Relaxed structures from a DFT study of Ta(N(CH3)2)5 adsorbed on N-terminated ε-TaN(10-11)

They can include metastable forms and reference structures, such as a clean host or a free molecule. Learned potentials proposed many of the starting structures, and made any amorphous part.

A slab (C10H30N89Ta85), relaxed in rev-vdW-DF2 with the first 98 atoms held:
214
Lattice="14.9646 0 0 -5.2147 13.088 0 0 0 27.5" pbc="T T F"
N 11.251 1.442 6
N 1.955 3.312 6
N 7.623 5.182 6
N -1.673 7.051 6
N 3.996 8.921 6
N 9.664 10.791 6
N 0.368 12.661 6
Ta 7.607 0.112 6.553
Ta 13.276 1.981 6.553
Ta 3.98 3.851 6.553
Ta 9.648 5.721 6.553
Ta 0.352 7.59 6.553
Ta 6.02 9.46 6.553
Ta -3.276 11.33 6.553
N 3.023 0.073 6.961
Ta 1.599 1.541 6.961
N 8.692 1.943 6.961
Ta 7.267 3.411 6.961
N -0.604 3.812 6.961
Ta -2.029 5.281 6.961
N 5.064 5.682 6.961
Ta 3.64 7.15 6.961
N 10.732 7.552 6.961
Ta 9.308 9.02 6.961
N 1.436 9.422 6.961
Ta 0.012 10.89 6.961
N 7.105 11.291 6.961
Ta 5.68 12.76 6.961
Ta 4.886 1.101 7.369
Ta 10.555 2.971 7.369
Ta 1.259 4.841 7.369
Ta 6.927 6.711 7.369
Ta -2.369 8.58 7.369
Ta 3.3 10.45 7.369
Ta 8.968 12.32 7.369
N -0.182 1.239 7.922
N 5.487 3.109 7.922
N 11.155 4.979 7.922
N 1.859 6.848 7.922
N 7.527 8.718 7.922
N -1.769 10.588 7.922
N 3.9 12.457 7.922
N 6.716 0.673 8.447
N 12.385 2.542 8.447
N 3.089 4.412 8.447
N 8.757 6.282 8.447
N -0.539 8.151 8.447
N 5.129 10.021 8.447
N -4.167 11.891 8.447
Ta 8.741 1.212 9
Ta -0.555 3.081 9
Ta 5.113 4.951 9
Ta 10.782 6.821 9
Ta 1.486 8.69 9
Ta 7.154 10.56 9
Ta -2.142 12.43 9
Ta 12.029 0.772 9.408
N 4.157 1.173 9.408
Ta 2.733 2.641 9.408
N 9.826 3.043 9.408
Ta 8.401 4.511 9.408
N 0.529 4.912 9.408
Ta -0.895 6.381 9.408
N 6.198 6.782 9.408
Ta 4.773 8.251 9.408
N -3.098 8.652 9.408
Ta 10.442 10.12 9.408
N 2.57 10.521 9.408
Ta 1.146 11.99 9.408
N 8.239 12.391 9.408
Ta 0.352 0.332 9.816
Ta 6.02 2.201 9.816
Ta 11.689 4.071 9.816
Ta 2.393 5.941 9.816
Ta 8.061 7.811 9.816
Ta -1.235 9.68 9.816
Ta 4.433 11.55 9.816
N 10.248 0.469 10.369
N 0.952 2.339 10.369
N 6.62 4.209 10.369
N 12.289 6.078 10.369
N 2.993 7.948 10.369
N 8.661 9.818 10.369
N -0.635 11.688 10.369
N 7.85 1.772 10.894
N -1.446 3.642 10.894
N 4.223 5.512 10.894
N 9.891 7.382 10.894
N 0.595 9.251 10.894
N 6.263 11.121 10.894
N -3.033 12.991 10.894
Ta 4.206 0.442 11.447
Ta 9.875 2.312 11.447
Ta 0.579 4.181 11.447
Ta 6.247 6.051 11.447
Ta -3.049 7.921 11.447
Ta 2.619 9.79 11.447
Ta 8.288 11.66 11.447
Ta 13.175 1.861 11.847
Ta 5.915 9.345 11.842
Ta 2.304 13.085 11.845
N 14.594 0.393 11.854
N 5.29 2.264 11.851
Ta 3.873 3.73 11.851
N 10.962 4.139 11.857
Ta 9.55 5.612 11.858
N 1.671 6.001 11.857
Ta 0.258 7.476 11.851
N 7.338 7.881 11.86
N -1.972 9.765 11.852
Ta -3.398 11.228 11.882
N 3.714 11.613 11.855
Ta 1.491 1.421 12.283
Ta 7.151 3.296 12.263
Ta 12.824 5.176 12.263
Ta 3.527 7.04 12.262
Ta 9.203 8.924 12.272
Ta -0.094 10.789 12.266
Ta 5.57 12.655 12.268
N 11.388 1.581 12.791
N 2.087 3.431 12.802
N 7.758 5.308 12.793
N -1.532 7.19 12.784
N 4.133 9.054 12.793
N 9.788 10.919 12.827
N 0.522 12.798 12.784
N 8.975 2.835 13.333
N -0.321 4.708 13.316
N 5.338 6.567 13.325
N 1.729 10.315 13.335
N 7.384 12.178 13.335
N 3.308 0.917 13.368
N 11.031 8.451 13.362
Ta 5.379 1.595 13.924
Ta 11.058 3.484 13.933
Ta 1.759 5.34 13.93
Ta 7.401 7.217 13.927
Ta -1.851 9.1 13.902
Ta 3.8 10.957 13.928
Ta 9.449 12.793 13.915
Ta -0.722 2.912 14.241
Ta 6.953 10.377 14.239
Ta 8.573 1.035 14.268
N 0.728 1.514 14.324
N 6.435 3.419 14.322
Ta 4.928 4.765 14.262
N 12.099 5.312 14.322
Ta 10.577 6.64 14.277
N 2.8 7.171 14.315
Ta 1.304 8.521 14.269
N 8.416 9.02 14.261
N -0.768 10.898 14.322
N 4.854 12.77 14.327
Ta -2.259 12.297 14.485
Ta 11.974 0.744 14.606
Ta 2.652 2.553 14.636
Ta 8.322 4.469 14.585
Ta -0.952 6.346 14.58
Ta 4.695 8.214 14.59
Ta 1.077 11.961 14.595
Ta 10.37 9.962 14.744
N 6.824 0.717 15.143
N 12.498 2.593 15.132
N 3.196 4.451 15.129
N 8.809 6.292 15.151
N -0.458 8.171 15.158
N 5.216 10.038 15.159
N -4.184 11.919 15.356
N 10.275 8.738 16.433
H 1.541 3.171 16.461
H 7.266 13.031 16.623
H 13.728 1.278 16.749
H 3.137 2.156 16.706
H -2.739 7.911 16.65
H -0.806 10.162 16.658
N -1.856 12.019 16.712
H 8.294 9.424 16.837
H 4.547 0.696 16.896
H -2.558 10.028 16.921
H 0.255 12.256 16.863
H 8.522 7.657 16.981
H 10.88 6.809 17.113
C 11.234 7.862 17.119
C 2.194 2.571 17.163
C 8.994 8.64 17.153
C -1.671 10.627 17.16
C -0.702 12.739 17.224
C 13.267 0.454 17.299
Ta -3.942 12.692 17.265
N 1.449 1.518 17.798
N 9.007 12.587 17.775
H 2.558 3.334 17.874
H 12.66 0.874 18.128
H 11.343 8.134 18.187
H 9.159 8.755 18.238
H -1.497 10.595 18.248
H 7.435 11.245 18.243
H -0.632 12.673 18.327
H -0.093 2.799 18.513
C 8.327 11.706 18.713
H 10.76 9.968 18.778
C 0.643 2.068 18.898
H 8.968 10.9 19.067
N -3.494 11.922 19.101
H 0.108 1.269 19.421
H 1.292 2.594 19.622
C -3.726 10.57 19.559
H 7.966 12.274 19.595
H 2.705 0.583 19.794
H -2.782 10.061 19.841
C -2.763 12.657 20.125
H -1.818 12.139 20.393
H 10.589 10.552 20.459
H -3.359 12.731 21.058

A slab (C10H30N89Ta85), relaxed in rev-vdW-DF2 with the first 98 atoms held:
214
Lattice="14.9646 0 0 -5.2147 13.088 0 0 0 27.5" pbc="T T F"
N 11.251 1.442 6
N 1.955 3.312 6
N 7.623 5.182 6
N -1.673 7.051 6
N 3.996 8.921 6
N 9.664 10.791 6
N 0.368 12.661 6
Ta 7.607 0.112 6.553
Ta 13.276 1.981 6.553
Ta 3.98 3.851 6.553
Ta 9.648 5.721 6.553
Ta 0.352 7.59 6.553
Ta 6.02 9.46 6.553
Ta -3.276 11.33 6.553
N 3.023 0.073 6.961
Ta 1.599 1.541 6.961
N 8.692 1.943 6.961
Ta 7.267 3.411 6.961
N -0.604 3.812 6.961
Ta -2.029 5.281 6.961
N 5.064 5.682 6.961
Ta 3.64 7.15 6.961
N 10.732 7.552 6.961
Ta 9.308 9.02 6.961
N 1.436 9.422 6.961
Ta 0.012 10.89 6.961
N 7.105 11.291 6.961
Ta 5.68 12.76 6.961
Ta 4.886 1.101 7.369
Ta 10.555 2.971 7.369
Ta 1.259 4.841 7.369
Ta 6.927 6.711 7.369
Ta -2.369 8.58 7.369
Ta 3.3 10.45 7.369
Ta 8.968 12.32 7.369
N -0.182 1.239 7.922
N 5.487 3.109 7.922
N 11.155 4.979 7.922
N 1.859 6.848 7.922
N 7.527 8.718 7.922
N -1.769 10.588 7.922
N 3.9 12.457 7.922
N 6.716 0.673 8.447
N 12.385 2.542 8.447
N 3.089 4.412 8.447
N 8.757 6.282 8.447
N -0.539 8.151 8.447
N 5.129 10.021 8.447
N -4.167 11.891 8.447
Ta 8.741 1.212 9
Ta -0.555 3.081 9
Ta 5.113 4.951 9
Ta 10.782 6.821 9
Ta 1.486 8.69 9
Ta 7.154 10.56 9
Ta -2.142 12.43 9
Ta 12.029 0.772 9.408
N 4.157 1.173 9.408
Ta 2.733 2.641 9.408
N 9.826 3.043 9.408
Ta 8.401 4.511 9.408
N 0.529 4.912 9.408
Ta -0.895 6.381 9.408
N 6.198 6.782 9.408
Ta 4.773 8.251 9.408
N -3.098 8.652 9.408
Ta 10.442 10.12 9.408
N 2.57 10.521 9.408
Ta 1.146 11.99 9.408
N 8.239 12.391 9.408
Ta 0.352 0.332 9.816
Ta 6.02 2.201 9.816
Ta 11.689 4.071 9.816
Ta 2.393 5.941 9.816
Ta 8.061 7.811 9.816
Ta -1.235 9.68 9.816
Ta 4.433 11.55 9.816
N 10.248 0.469 10.369
N 0.952 2.339 10.369
N 6.62 4.209 10.369
N 12.289 6.078 10.369
N 2.993 7.948 10.369
N 8.661 9.818 10.369
N -0.635 11.688 10.369
N 7.85 1.772 10.894
N -1.446 3.642 10.894
N 4.223 5.512 10.894
N 9.891 7.382 10.894
N 0.595 9.251 10.894
N 6.263 11.121 10.894
N -3.033 12.991 10.894
Ta 4.206 0.442 11.447
Ta 9.875 2.312 11.447
Ta 0.579 4.181 11.447
Ta 6.247 6.051 11.447
Ta -3.049 7.921 11.447
Ta 2.619 9.79 11.447
Ta 8.288 11.66 11.447
Ta 13.173 1.862 11.848
Ta 5.922 9.344 11.849
N -1.971 9.751 11.848
Ta 2.296 13.085 11.849
N 14.592 0.395 11.856
N 5.29 2.264 11.858
Ta 3.879 3.735 11.853
N 10.964 4.134 11.855
Ta 9.551 5.606 11.852
N 1.669 6.004 11.859
Ta 0.255 7.475 11.853
N 7.341 7.877 11.86
Ta -3.389 11.223 11.872
N 3.71 11.616 11.86
Ta 1.488 1.431 12.263
Ta 7.151 3.296 12.268
Ta 12.826 5.171 12.262
Ta 3.527 7.04 12.267
Ta 9.208 8.923 12.279
Ta -0.095 10.78 12.256
Ta 5.569 12.654 12.27
N 11.386 1.578 12.793
N 2.094 3.446 12.8
N 7.761 5.309 12.795
N -1.536 7.186 12.788
N 4.135 9.054 12.795
N 9.789 10.928 12.815
N 0.511 12.795 12.79
N 3.301 0.951 13.35
N 8.97 2.825 13.34
N -0.322 4.71 13.323
N 5.342 6.564 13.338
N 1.72 10.307 13.34
N 7.388 12.171 13.341
N 11.017 8.45 13.39
Ta 5.367 1.596 13.934
Ta 11.057 3.471 13.928
Ta 1.752 5.343 13.937
Ta 7.416 7.214 13.927
Ta -1.874 9.086 13.909
Ta 3.792 10.959 13.935
Ta 9.455 12.816 13.919
Ta -0.727 2.915 14.24
Ta 10.596 6.615 14.248
Ta 6.966 10.365 14.244
Ta 8.551 1.028 14.275
N 0.748 1.54 14.284
N 6.428 3.418 14.324
Ta 4.925 4.764 14.274
N 12.11 5.288 14.317
N 2.802 7.168 14.323
Ta 1.301 8.515 14.276
N 8.457 9.022 14.29
N -0.819 10.9 14.269
Ta -2.322 12.242 14.261
N 4.842 12.779 14.316
Ta 11.989 0.737 14.609
Ta 2.628 2.59 14.626
Ta 8.327 4.47 14.59
Ta -0.965 6.354 14.587
Ta 4.701 8.219 14.592
Ta 1.058 11.957 14.597
Ta 10.359 10.053 14.726
N 12.499 2.592 15.135
N 8.847 6.298 15.149
N 6.796 0.699 15.161
N 3.176 4.438 15.154
N -0.466 8.189 15.162
N 5.22 10.047 15.159
N -4.084 11.969 15.305
H 6.68 12.548 16.441
H 13.214 0.775 16.519
H -1.749 10.641 16.455
H 1.562 2.687 16.601
H 2.649 1.165 16.657
H 8.816 8.013 16.913
H 8.061 9.625 16.943
N 10.19 9.644 16.854
H -0.603 11.938 16.924
H 11.133 7.729 16.973
C 12.633 0.032 17.101
C 1.903 1.788 17.199
H -2.712 9.094 17.16
C 8.916 9.041 17.3
C -1.417 11.259 17.297
C 11.242 8.748 17.398
H -0.57 2.687 17.511
Ta -4.557 12.052 17.515
N 0.749 1.013 17.604
N 8.311 12.177 17.731
H 11.999 0.57 17.833
N -2.499 12.009 17.883
H -0.932 10.587 18.037
H 2.434 2.243 18.057
H 6.698 10.84 18.082
C -0.187 1.941 18.238
H 8.882 8.999 18.402
H 11.135 8.651 18.491
C 7.468 11.4 18.646
H 4.049 0.356 18.678
H 13.925 1.416 18.675
H 0.319 2.505 19.047
C -1.954 12.745 19.022
H 8.061 10.692 19.228
H 6.926 12.068 19.343
H 2.483 0.231 19.54
H -3.018 10.228 19.548
N 10.328 11.588 19.512
H -1.473 12.064 19.749
H 8.883 13.045 20.059
C -3.805 10.615 20.204
C 9.578 12.333 20.514
H 10.556 9.759 20.567
H -3.326 11.065 21.094
H 9 11.664 21.182
H -4.689 12.904 21.16

A slab (C10H30N89Ta85), relaxed in rev-vdW-DF2 with the first 98 atoms held:
214
Lattice="14.9646 0 0 -5.2147 13.088 0 0 0 27.5" pbc="T T F"
N 11.251 1.442 6
N 1.955 3.312 6
N 7.623 5.182 6
N -1.673 7.051 6
N 3.996 8.921 6
N 9.664 10.791 6
N 0.368 12.661 6
Ta 7.607 0.112 6.553
Ta 13.276 1.981 6.553
Ta 3.98 3.851 6.553
Ta 9.648 5.721 6.553
Ta 0.352 7.59 6.553
Ta 6.02 9.46 6.553
Ta -3.276 11.33 6.553
N 3.023 0.073 6.961
Ta 1.599 1.541 6.961
N 8.692 1.943 6.961
Ta 7.267 3.411 6.961
N -0.604 3.812 6.961
Ta -2.029 5.281 6.961
N 5.064 5.682 6.961
Ta 3.64 7.15 6.961
N 10.732 7.552 6.961
Ta 9.308 9.02 6.961
N 1.436 9.422 6.961
Ta 0.012 10.89 6.961
N 7.105 11.291 6.961
Ta 5.68 12.76 6.961
Ta 4.886 1.101 7.369
Ta 10.555 2.971 7.369
Ta 1.259 4.841 7.369
Ta 6.927 6.711 7.369
Ta -2.369 8.58 7.369
Ta 3.3 10.45 7.369
Ta 8.968 12.32 7.369
N -0.182 1.239 7.922
N 5.487 3.109 7.922
N 11.155 4.979 7.922
N 1.859 6.848 7.922
N 7.527 8.718 7.922
N -1.769 10.588 7.922
N 3.9 12.457 7.922
N 6.716 0.673 8.447
N 12.385 2.542 8.447
N 3.089 4.412 8.447
N 8.757 6.282 8.447
N -0.539 8.151 8.447
N 5.129 10.021 8.447
N -4.167 11.891 8.447
Ta 8.741 1.212 9
Ta -0.555 3.081 9
Ta 5.113 4.951 9
Ta 10.782 6.821 9
Ta 1.486 8.69 9
Ta 7.154 10.56 9
Ta -2.142 12.43 9
Ta 12.029 0.772 9.408
N 4.157 1.173 9.408
Ta 2.733 2.641 9.408
N 9.826 3.043 9.408
Ta 8.401 4.511 9.408
N 0.529 4.912 9.408
Ta -0.895 6.381 9.408
N 6.198 6.782 9.408
Ta 4.773 8.251 9.408
N -3.098 8.652 9.408
Ta 10.442 10.12 9.408
N 2.57 10.521 9.408
Ta 1.146 11.99 9.408
N 8.239 12.391 9.408
Ta 0.352 0.332 9.816
Ta 6.02 2.201 9.816
Ta 11.689 4.071 9.816
Ta 2.393 5.941 9.816
Ta 8.061 7.811 9.816
Ta -1.235 9.68 9.816
Ta 4.433 11.55 9.816
N 10.248 0.469 10.369
N 0.952 2.339 10.369
N 6.62 4.209 10.369
N 12.289 6.078 10.369
N 2.993 7.948 10.369
N 8.661 9.818 10.369
N -0.635 11.688 10.369
N 7.85 1.772 10.894
N -1.446 3.642 10.894
N 4.223 5.512 10.894
N 9.891 7.382 10.894
N 0.595 9.251 10.894
N 6.263 11.121 10.894
N -3.033 12.991 10.894
Ta 4.206 0.442 11.447
Ta 9.875 2.312 11.447
Ta 0.579 4.181 11.447
Ta 6.247 6.051 11.447
Ta -3.049 7.921 11.447
Ta 2.619 9.79 11.447
Ta 8.288 11.66 11.447
Ta 13.19 1.865 11.842
Ta 3.888 3.732 11.849
N 10.96 4.132 11.839
Ta 9.542 5.603 11.849
Ta 5.924 9.345 11.849
Ta -3.387 11.212 11.838
N 3.694 11.633 11.848
Ta 7.481 0.007 11.885
N 14.599 0.392 11.857
N 5.305 2.264 11.862
N 1.662 6.016 11.86
Ta 0.25 7.484 11.859
N 7.334 7.874 11.856
N -1.96 9.749 11.854
Ta 1.489 1.433 12.267
Ta 7.16 3.29 12.277
Ta 12.826 5.17 12.257
Ta 3.524 7.046 12.273
Ta 9.191 8.908 12.261
Ta -0.1 10.791 12.273
Ta 5.571 12.659 12.264
N 11.406 1.577 12.774
N 2.102 3.452 12.794
N 7.746 5.322 12.779
N -1.54 7.178 12.787
N 4.139 9.058 12.785
N 9.793 10.921 12.792
N 0.481 12.788 12.834
N 3.305 0.955 13.348
N -0.316 4.704 13.327
N 5.337 6.565 13.34
N 11.005 8.44 13.323
N 1.742 10.314 13.343
N 7.388 12.183 13.332
N 8.997 2.787 13.404
Ta 5.36 1.592 13.934
Ta 11.066 3.484 13.888
Ta 1.749 5.37 13.943
Ta 7.417 7.216 13.932
Ta -1.907 9.076 13.928
Ta 3.813 10.968 13.908
Ta 9.452 12.829 13.929
Ta -2.373 12.225 14.207
N 0.775 1.555 14.327
Ta -0.719 2.908 14.26
N 6.43 3.395 14.306
Ta 4.94 4.762 14.271
N 12.105 5.301 14.311
Ta 10.601 6.647 14.258
N 2.785 7.207 14.339
N 8.465 9.036 14.32
Ta 6.974 10.391 14.272
N -0.881 10.889 14.261
N 4.865 12.79 14.322
Ta 8.571 0.997 14.416
Ta 1.259 8.538 14.353
Ta 11.979 0.753 14.581
Ta 2.661 2.627 14.59
Ta 8.368 4.485 14.575
Ta -0.979 6.336 14.582
Ta 4.715 8.227 14.582
Ta 10.356 10.084 14.587
Ta 1.103 11.774 14.698
N 12.487 2.599 15.134
N 8.859 6.327 15.147
N 3.183 4.455 15.157
N -0.543 8.148 15.162
N 5.214 10.064 15.165
N -4.094 11.909 15.16
N 6.617 0.643 15.424
H 9.419 3.794 16.184
N 1.049 10.227 16.22
H -0.961 12.795 16.245
H 7.544 3.468 16.537
H -1.069 10.318 16.548
N 8.868 1.79 16.578
H 3.123 9.882 16.578
H 10.636 0.601 16.801
C 8.596 3.213 16.771
H 10.897 2.371 16.909
C 2.15 9.688 17.038
H 4.383 11.813 16.961
C -0.146 10.078 17.082
H 3.341 0.893 17.203
C 10.203 1.555 17.163
H 2.02 8.593 17.184
C -1.233 13.07 17.278
Ta 7.068 0.662 17.414
H -0.234 9.042 17.448
H -1.861 12.266 17.701
H 5.214 2.945 17.848
H 8.775 3.555 17.801
H 2.13 10.141 18.044
H -0.032 10.752 17.95
C 4.236 11.794 18.049
N 5.163 0.242 18.073
H 10.15 1.474 18.264
H 6.355 4.179 18.444
H 4.203 10.737 18.362
N 3.017 12.494 18.446
H 5.117 12.243 18.545
C 5.92 3.181 18.66
N 6.952 2.161 18.77
C 4.704 0.413 19.451
H 3.841 1.105 19.495
H 5.347 3.277 19.603
H 8.295 3.46 19.805
C 2.719 12.183 19.844
H 8.675 1.719 19.914
C 7.853 2.445 19.872
H -0.849 12.534 19.869
H 2.528 11.1 19.974
H 5.494 0.817 20.094
H 1.842 12.727 20.207
H 3.58 12.444 20.489
H 7.309 2.407 20.839

A slab (C10H30N89Ta85), relaxed in rev-vdW-DF2 with the first 98 atoms held:
214
Lattice="14.9646 0 0 -5.2147 13.088 0 0 0 27.5" pbc="T T F"
N 11.251 1.442 6
N 1.955 3.312 6
N 7.623 5.182 6
N -1.673 7.051 6
N 3.996 8.921 6
N 9.664 10.791 6
N 0.368 12.661 6
Ta 7.607 0.112 6.553
Ta 13.276 1.981 6.553
Ta 3.98 3.851 6.553
Ta 9.648 5.721 6.553
Ta 0.352 7.59 6.553
Ta 6.02 9.46 6.553
Ta -3.276 11.33 6.553
N 3.023 0.073 6.961
Ta 1.599 1.541 6.961
N 8.692 1.943 6.961
Ta 7.267 3.411 6.961
N -0.604 3.812 6.961
Ta -2.029 5.281 6.961
N 5.064 5.682 6.961
Ta 3.64 7.15 6.961
N 10.732 7.552 6.961
Ta 9.308 9.02 6.961
N 1.436 9.422 6.961
Ta 0.012 10.89 6.961
N 7.105 11.291 6.961
Ta 5.68 12.76 6.961
Ta 4.886 1.101 7.369
Ta 10.555 2.971 7.369
Ta 1.259 4.841 7.369
Ta 6.927 6.711 7.369
Ta -2.369 8.58 7.369
Ta 3.3 10.45 7.369
Ta 8.968 12.32 7.369
N -0.182 1.239 7.922
N 5.487 3.109 7.922
N 11.155 4.979 7.922
N 1.859 6.848 7.922
N 7.527 8.718 7.922
N -1.769 10.588 7.922
N 3.9 12.457 7.922
N 6.716 0.673 8.447
N 12.385 2.542 8.447
N 3.089 4.412 8.447
N 8.757 6.282 8.447
N -0.539 8.151 8.447
N 5.129 10.021 8.447
N -4.167 11.891 8.447
Ta 8.741 1.212 9
Ta -0.555 3.081 9
Ta 5.113 4.951 9
Ta 10.782 6.821 9
Ta 1.486 8.69 9
Ta 7.154 10.56 9
Ta -2.142 12.43 9
Ta 12.029 0.772 9.408
N 4.157 1.173 9.408
Ta 2.733 2.641 9.408
N 9.826 3.043 9.408
Ta 8.401 4.511 9.408
N 0.529 4.912 9.408
Ta -0.895 6.381 9.408
N 6.198 6.782 9.408
Ta 4.773 8.251 9.408
N -3.098 8.652 9.408
Ta 10.442 10.12 9.408
N 2.57 10.521 9.408
Ta 1.146 11.99 9.408
N 8.239 12.391 9.408
Ta 0.352 0.332 9.816
Ta 6.02 2.201 9.816
Ta 11.689 4.071 9.816
Ta 2.393 5.941 9.816
Ta 8.061 7.811 9.816
Ta -1.235 9.68 9.816
Ta 4.433 11.55 9.816
N 10.248 0.469 10.369
N 0.952 2.339 10.369
N 6.62 4.209 10.369
N 12.289 6.078 10.369
N 2.993 7.948 10.369
N 8.661 9.818 10.369
N -0.635 11.688 10.369
N 7.85 1.772 10.894
N -1.446 3.642 10.894
N 4.223 5.512 10.894
N 9.891 7.382 10.894
N 0.595 9.251 10.894
N 6.263 11.121 10.894
N -3.033 12.991 10.894
Ta 4.206 0.442 11.447
Ta 9.875 2.312 11.447
Ta 0.579 4.181 11.447
Ta 6.247 6.051 11.447
Ta -3.049 7.921 11.447
Ta 2.619 9.79 11.447
Ta 8.288 11.66 11.447
Ta 13.174 1.866 11.844
Ta 9.557 5.604 11.844
Ta 0.249 7.472 11.847
N 7.334 7.872 11.845
N 14.595 0.401 11.857
N 5.279 2.273 11.855
Ta 3.864 3.745 11.865
N 10.966 4.131 11.855
N 1.674 6.01 11.852
Ta 5.917 9.343 11.854
N -1.956 9.738 11.856
Ta -3.366 11.214 11.851
N 3.708 11.618 11.856
Ta 2.292 13.086 11.853
Ta 1.495 1.445 12.277
Ta 7.155 3.302 12.267
Ta 12.821 5.17 12.265
Ta 3.53 7.042 12.277
Ta 9.199 8.911 12.261
Ta -0.097 10.778 12.263
Ta 5.567 12.65 12.264
N 11.389 1.574 12.793
N 2.076 3.449 12.816
N 7.773 5.314 12.782
N -1.538 7.182 12.792
N 4.124 9.064 12.788
N 9.806 10.923 12.79
N 0.502 12.798 12.793
N 8.976 2.833 13.334
N -0.326 4.698 13.328
N 11.018 8.438 13.335
N 1.719 10.316 13.324
N 7.385 12.179 13.332
N 3.307 0.974 13.412
N 5.36 6.533 13.401
Ta 5.381 1.614 13.932
Ta 11.044 3.476 13.931
Ta 1.743 5.348 13.913
Ta 7.436 7.223 13.899
Ta -1.867 9.076 13.937
Ta 3.795 10.959 13.93
Ta 9.452 12.827 13.922
Ta -0.756 2.9 14.241
Ta -2.327 12.211 14.241
Ta 8.555 1.043 14.274
N 0.729 1.547 14.27
N 6.463 3.408 14.321
N 12.103 5.287 14.324
Ta 10.611 6.639 14.263
N 2.782 7.174 14.307
Ta 1.299 8.524 14.25
N 8.483 9.043 14.314
Ta 6.977 10.384 14.266
N -0.808 10.885 14.323
N 4.839 12.779 14.319
Ta 4.951 4.731 14.377
Ta 11.95 0.738 14.592
Ta 8.335 4.482 14.588
Ta -0.953 6.339 14.592
Ta 4.734 8.222 14.594
Ta 10.372 10.082 14.584
Ta 1.082 11.957 14.586
Ta 2.623 2.577 14.703
N 8.852 6.333 15.138
N -4.085 11.912 15.139
N 6.794 0.7 15.164
N 12.466 2.563 15.158
N -0.433 8.167 15.163
N 5.229 10.062 15.154
N 3.069 4.505 15.333
H 5.705 7.296 16.18
N 5.234 5.268 16.576
H 1.35 6.426 16.589
H 3.859 6.902 16.578
H 0.393 1.155 16.742
H 6.998 4.071 16.706
H -0.127 5.401 16.709
N 2.269 2.152 16.802
H 7.268 5.854 16.847
C 4.92 6.686 16.798
H 2.301 0.024 16.86
H 3.919 0.794 16.883
H 5.879 2.239 16.907
H 0.286 2.938 16.911
C 6.592 5.024 17.108
C 2.888 0.879 17.241
C 0.851 2.043 17.208
C 0.766 5.825 17.295
Ta 3.453 4.17 17.451
H 5.123 7.016 17.827
N 1.54 4.781 17.892
C 5.728 2.096 17.984
H 0.317 6.506 18.044
H 5.603 1.01 18.154
H 6.598 4.916 18.2
H 2.88 0.802 18.342
H 0.767 1.923 18.301
H 6.654 2.396 18.517
N 4.587 2.851 18.48
H 2.249 6.808 18.819
H -0.097 4.029 19.007
N 3.821 5.395 19.116
C 0.948 4.362 19.155
H 3.76 7.498 19.433
C 3.096 6.609 19.478
H 1.5 3.523 19.601
H 5.621 4.5 19.817
H 3.988 1.382 19.895
C 4.295 2.444 19.851
H 0.934 5.188 19.891
H 5.602 6.281 19.897
C 4.982 5.365 20.001
H 3.501 3.059 20.293
H 5.193 2.535 20.492
H 2.729 6.561 20.523
H 4.659 5.337 21.062
